Relaxed surfaces of InLiHg2Te4 (I-42m)

Miller indices refer to the conventional cell with roughly a = 6.5 Å, c = 13.0 Å. A slab's termination, or an adsorbate's site, needn't be the most stable one. Unless it was free, the lattice is the bulk crystal's, which may come from another functional.

A (001) slab (4 Hg, 2 In, 2 Li and 8 Te atoms), relaxed in r2SCAN+rVV10:
16
Lattice="6.4889 0 0 0 6.4889 0 0 0 27.1347" pbc="T T F"
Hg 0 3.244 8.594
Te 4.573 1.435 8.715
Te 1.916 5.054 8.715
Li 0 0 10.232
In 3.244 3.244 10.437
Te 1.499 1.626 11.919
Te 4.99 4.863 11.919
Hg 3.244 0 13.397
Hg 0 3.244 13.738
Te 4.743 1.619 15.215
Te 1.746 4.87 15.215
In 0 0 16.698
Li 3.244 3.244 16.902
Te 1.329 1.81 18.42
Te 5.16 4.679 18.42
Hg 3.244 0 18.541

A (110) slab (6 Hg, 3 In, 3 Li and 12 Te atoms), relaxed in r2SCAN+rVV10 with the first 8 atoms held:
24
Lattice="7.8727 0 0 -2.5243 7.457 0 0 0 25.8587" pbc="T T F"
Hg 3.936 0 11.806
Te 3.928 2.829 11.758
Hg -1.262 3.729 11.806
Te -1.27 6.558 11.854
Li 0 0 14.1
Te 0.055 2.725 14.1
In 2.674 3.729 14.1
Te 2.785 6.531 14.1
Te 3.821 2.906 6.836
Te -1.281 6.566 7.165
Hg 3.683 0.407 7.843
Hg 6.144 3.838 7.843
Li 2.812 3.63 9.293
In -2.517 7.452 9.493
Te 0.182 2.799 9.552
Te 2.755 6.387 9.552
Te -1.217 6.519 16.303
Te 3.966 2.802 16.395
Hg -1.177 3.656 16.492
Hg 1.508 7.399 16.492
In 7.486 0.277 18.112
Li 2.4 3.925 18.298
Te -0.058 2.855 18.931
Te 2.625 6.597 18.931

A (101) slab (12 Hg, 6 In, 6 Li and 24 Te atoms), relaxed in r2SCAN+rVV10 with the first 26 atoms held:
48
Lattice="7.8727 0 0 -2.5243 11.8246 0 0 0 31.7017" pbc="T T F"
Hg 1.262 2.99 11.51
Hg 3.936 8.902 11.51
Te -0.111 5.355 12.239
Te 2.563 11.267 12.239
Li 5.199 4.77 12.957
Li 0 10.683 12.957
Te 1.27 1.169 13.676
Te 3.944 7.081 13.676
Hg 6.461 0.639 14.404
Hg 1.262 6.551 14.404
Te 5.143 3.052 15.072
Te -0.055 8.964 15.072
In 2.524 2.419 15.851
In 5.199 8.331 15.851
Te 1.27 4.804 16.63
Te 3.944 10.716 16.63
Hg 6.461 4.2 17.298
Hg 1.262 10.112 17.298
Te 2.413 0.652 18.026
Te 5.088 6.564 18.026
Li 7.723 0.068 18.744
Li 2.524 5.98 18.744
Te 6.469 2.378 19.463
Te 1.27 8.291 19.463
Hg 3.786 1.848 20.191
Hg -1.412 7.761 20.191
Te -1.036 6.208 7.639
Te 3.988 0.312 7.757
Li 2.368 9.661 7.906
Hg 4.914 5.173 9.129
Te 0.037 1.961 9.157
Te 2.826 7.485 9.331
Hg -0.799 11.565 9.261
In 5.396 1.118 10.018
In 0.149 7.045 9.986
Te -1.186 9.405 10.915
Te 4.02 3.424 10.962
Te 2.25 4.193 20.761
Te 5.129 10.173 20.832
In 2.454 9.7 21.612
In -0.356 3.557 21.78
Te 6.22 5.975 22.4
Te 3.87 0.263 22.541
Hg 3.279 5.979 22.501
Hg 1.099 0.139 22.57
Li 0.108 7.354 23.833
Te -0.347 1.961 23.976
Te 2.64 8.155 23.974

A (102) slab (10 Hg, 5 In, 5 Li and 20 Te atoms), relaxed in r2SCAN+rVV10:
40
Lattice="6.4889 0 0 0 18.2245 0 0 0 23.5786" pbc="T T F"
Te 4.729 11.395 6.869
Te 4.704 6.794 7.045
Te 4.894 15.959 6.978
Te 4.92 2.225 7.09
Li 6.141 9.134 7.474
Hg 6.118 13.553 7.784
Hg 6.161 4.647 7.903
In 6.167 18.135 7.945
Te 1.69 9.138 9.33
Li 3.367 15.834 9.294
In 3.311 6.872 9.439
Hg 3.632 11.299 9.374
Hg 3.399 2.238 9.476
Te 1.782 13.613 9.527
Te 1.746 4.524 9.693
Te 1.81 18.101 9.658
Hg 0.076 9.129 11.601
Te 4.971 6.764 11.722
Te 4.889 15.824 11.677
Li 0.016 4.491 11.789
In 0.159 13.604 11.789
Te 4.971 2.218 11.856
Te 4.889 11.383 11.902
Hg 0.076 18.078 11.978
Te 1.746 4.459 13.886
Te 1.81 9.106 13.921
In 3.311 2.111 14.139
Hg 3.399 6.745 14.103
Te 1.782 13.594 14.052
Hg 3.632 15.908 14.205
Te 1.69 18.069 14.249
Li 3.367 11.373 14.284
In 6.167 9.072 15.634
Hg 6.161 4.336 15.676
Hg 6.118 13.655 15.794
Li 6.141 18.074 16.105
Te 4.704 2.189 16.533
Te 4.92 6.758 16.489
Te 4.894 11.248 16.601
Te 4.729 15.812 16.709

A (211) slab (8 Hg, 4 In, 4 Li and 16 Te atoms), relaxed in r2SCAN+rVV10 with the first 13 atoms held:
32
Lattice="7.8727 0 0 -0.1499 12.0901 0 0 0 26.3678" pbc="T T F"
Te 5.16 11.205 11.059
Hg 6.461 6.028 11.415
Te 3.778 6.842 11.801
In 5.199 1.708 12.123
Te 2.58 2.637 12.503
Hg 3.786 9.478 12.83
Te 1.104 10.328 13.127
Li 2.524 5.158 13.538
Te -0.039 6.015 13.889
Hg 1.262 0.838 14.245
Te 6.453 1.652 14.631
In 7.723 8.607 14.953
Te 5.104 9.536 15.334
Te 3.603 8.745 7.486
Te 2.609 4.229 8.032
Hg 5.991 8.257 8.467
Te 0.924 0.137 8.596
In 2.644 6.636 9.173
Hg 3.091 11.12 9.232
Hg 1.244 2.666 9.869
Te 0.202 7.937 10.056
Te 6.386 3.456 10.276
Li -0.026 10.682 10.639
Hg 6.731 4.225 15.713
Te 3.878 5.054 15.991
Li 4.844 0.073 16.113
Hg 3.282 7.699 16.438
Te 2.33 0.563 16.935
In 2.114 3.231 17.119
Te 1.076 8.966 17.444
Li 0.36 6.507 17.98
Te 7.665 3.991 18.365

A (312) slab (12 Hg, 6 In, 6 Li and 24 Te atoms), relaxed in r2SCAN+rVV10 with the first 24 atoms held:
48
Lattice="7.8727 0 0 -2.8241 17.5112 0 0 0 26.5895" pbc="T T F"
In 5.199 0.771 11.078
Hg 6.461 5.149 11.078
Li -0.15 9.527 11.078
Hg 1.112 13.904 11.078
Te -1.57 14.695 11.509
Te 2.58 1.626 11.604
Te 3.778 5.89 11.59
Te 5.16 10.315 11.563
Li 2.524 3.947 13.032
Hg 3.786 8.324 13.032
In 5.049 12.702 13.032
Hg -1.562 17.08 13.032
Te 6.453 0.31 13.544
Te -0.039 4.735 13.517
Te 1.104 9.115 13.462
Te 2.43 13.557 13.558
Hg 6.461 2.744 14.986
In -0.15 7.122 14.986
Hg 1.112 11.5 14.986
Li 2.374 15.878 14.986
Te 3.778 3.535 15.416
Te 5.104 7.977 15.512
Te -1.57 12.241 15.498
Te -0.189 16.666 15.471
Te 2.314 4.182 7.242
Te 3.612 8.557 7.535
Li 4.587 2.875 7.684
Hg 6.033 7.923 8.323
In 2.772 6.309 8.996
Te 0.689 11.657 9.348
Hg 1.491 2.655 9.361
Te 1.999 16.11 9.382
Te 6.495 2.76 9.508
Li 4.404 15.157 9.726
Te 0.173 7.172 9.847
Hg 3.039 10.665 9.952
Hg 3.183 6.026 16.4
Li 4.693 10.437 16.727
In 2.433 1.536 17.033
Hg -1.416 14.664 17.148
Te 3.717 15.5 17.311
Te -0.116 2.605 17.464
Te 0.923 6.94 17.497
Te 2.17 10.931 17.532
Hg 5.944 0.629 18.223
In 1.921 13.569 18.214
Te 3.619 1.209 19.452
Te -0.282 14.272 19.589

A (100) slab (8 Hg, 4 In, 4 Li and 16 Te atoms), relaxed in r2SCAN+rVV10:
32
Lattice="6.4889 0 0 0 12.7947 0 0 0 27.3854" pbc="T T F"
Te 5.21 1.81 7.018
Te 1.279 10.985 7.018
In 0 0 8.66
Hg 3.401 2.06 8.902
Hg 3.088 10.735 8.902
Li 0 6.397 9.38
Te 4.619 4.749 10.297
Te 1.87 8.046 10.297
Te 1.473 1.461 10.638
Te 5.016 11.334 10.638
Hg 6.423 3.588 12.031
Hg 0.066 9.207 12.031
Li 3.244 0 12.145
In 3.244 6.397 12.095
Te 4.914 1.587 13.592
Te 1.575 11.208 13.592
Te 1.669 4.81 13.793
Te 4.82 7.984 13.793
Li 0 6.397 15.24
In 0 0 15.29
Hg 3.179 2.809 15.354
Hg 3.31 9.985 15.354
Te 4.718 4.936 16.748
Te 1.771 7.858 16.748
Te 1.374 1.649 17.088
Te 5.115 11.146 17.088
Li 3.244 0 18.005
Hg 0.156 4.337 18.483
Hg 6.333 8.457 18.483
In 3.244 6.397 18.726
Te 1.965 4.588 20.368
Te 4.524 8.207 20.368

A (100) slab (12 Hg, 6 In, 6 Li and 24 Te atoms), relaxed in r2SCAN+rVV10:
48
Lattice="6.4889 0 0 0 12.7947 0 0 0 33.8743" pbc="T T F"
Te 5.217 1.815 7.022
Te 1.272 10.979 7.022
In 0 0 8.66
Hg 3.415 2.073 8.914
Hg 3.074 10.722 8.914
Li 0 6.397 9.394
Te 4.624 4.735 10.302
Te 1.865 8.059 10.302
Te 1.489 1.441 10.644
Te 5 11.354 10.644
Hg 6.398 3.498 12.04
Hg 0.091 9.297 12.04
In 3.244 6.397 12.076
Li 3.244 0 12.186
Te 4.889 1.606 13.635
Te 1.6 11.188 13.635
Te 1.604 4.876 13.768
Te 4.885 7.918 13.768
In 0 0 15.28
Hg 3.247 3.13 15.325
Hg 3.242 9.665 15.325
Li 0 6.397 15.353
Te 4.867 4.862 16.901
Te 1.622 7.933 16.901
Te 1.622 1.536 16.973
Te 4.867 11.259 16.973
Li 3.244 0 18.522
Hg 0.003 3.268 18.549
Hg 6.486 9.527 18.549
In 3.244 6.397 18.595
Te 4.848 1.521 20.106
Te 1.641 11.274 20.106
Te 1.645 4.791 20.24
Te 4.844 8.004 20.24
Li 0 6.397 21.688
In 0 0 21.799
Hg 3.153 2.899 21.834
Hg 3.336 9.896 21.834
Te 4.734 4.956 23.231
Te 1.755 7.839 23.231
Te 1.38 1.662 23.572
Te 5.109 11.133 23.572
Li 3.244 0 24.48
Hg 0.17 4.324 24.96
Hg 6.319 8.47 24.96
In 3.244 6.397 25.214
Te 1.972 4.582 26.852
Te 4.517 8.213 26.852

A (215) slab (12 Hg, 6 In, 6 Li and 24 Te atoms), relaxed in r2SCAN+rVV10 with the first 18 atoms held:
48
Lattice="12.091 0 0 -3.3849 11.6075 0 0 0 25.5639" pbc="T T F"
Li 1.644 2.395 10.717
Te 3.457 9.253 11.009
Hg 0.822 10.266 11.196
Te 5.979 5.51 11.364
In 3.385 6.53 11.676
Te 8.547 1.695 11.948
Hg 5.948 2.794 12.156
Te 7.648 9.662 12.384
Li 5.126 10.665 12.636
Te 10.324 5.916 12.928
Hg 7.689 6.929 13.116
Te 0.755 2.173 13.284
In 10.252 3.193 13.596
Te -0.062 9.965 13.868
Hg -2.661 11.064 14.075
Te 2.424 6.325 14.303
Li -0.098 7.328 14.555
Te 5.101 2.579 14.847
Te 5.353 4.201 6.847
Te 8.05 0.587 7.382
Te 7.158 8.406 7.988
Te 9.422 4.693 8.235
In 5.918 1.922 8.29
Hg 3.293 4.678 8.407
Li 6.961 5.754 8.725
Hg 4.976 9.822 8.752
Te 0.157 1.001 8.936
Hg 9.831 2.24 9.397
Te -0.807 8.929 9.351
In 8.704 9.967 9.708
Hg -1.631 6.371 10.057
Te 1.435 5.154 10.206
Te 4.228 1.404 10.399
Te 4.056 10.651 15.132
Hg 2.386 3.435 15.229
Hg 4.36 7.968 15.327
In 1.313 11.538 15.789
Te 6.766 6.641 15.897
Hg 9.615 0.207 16.258
Te 9.417 3.027 16.298
Li 6.839 3.907 16.396
In 8.903 8.18 16.685
Te 8.72 10.933 16.928
Hg -0.524 4.603 17.24
Te -0.716 7.358 17.335
Te 1.927 3.669 17.931
Li 2.044 0.985 18.163
Te 0.804 11.081 18.347
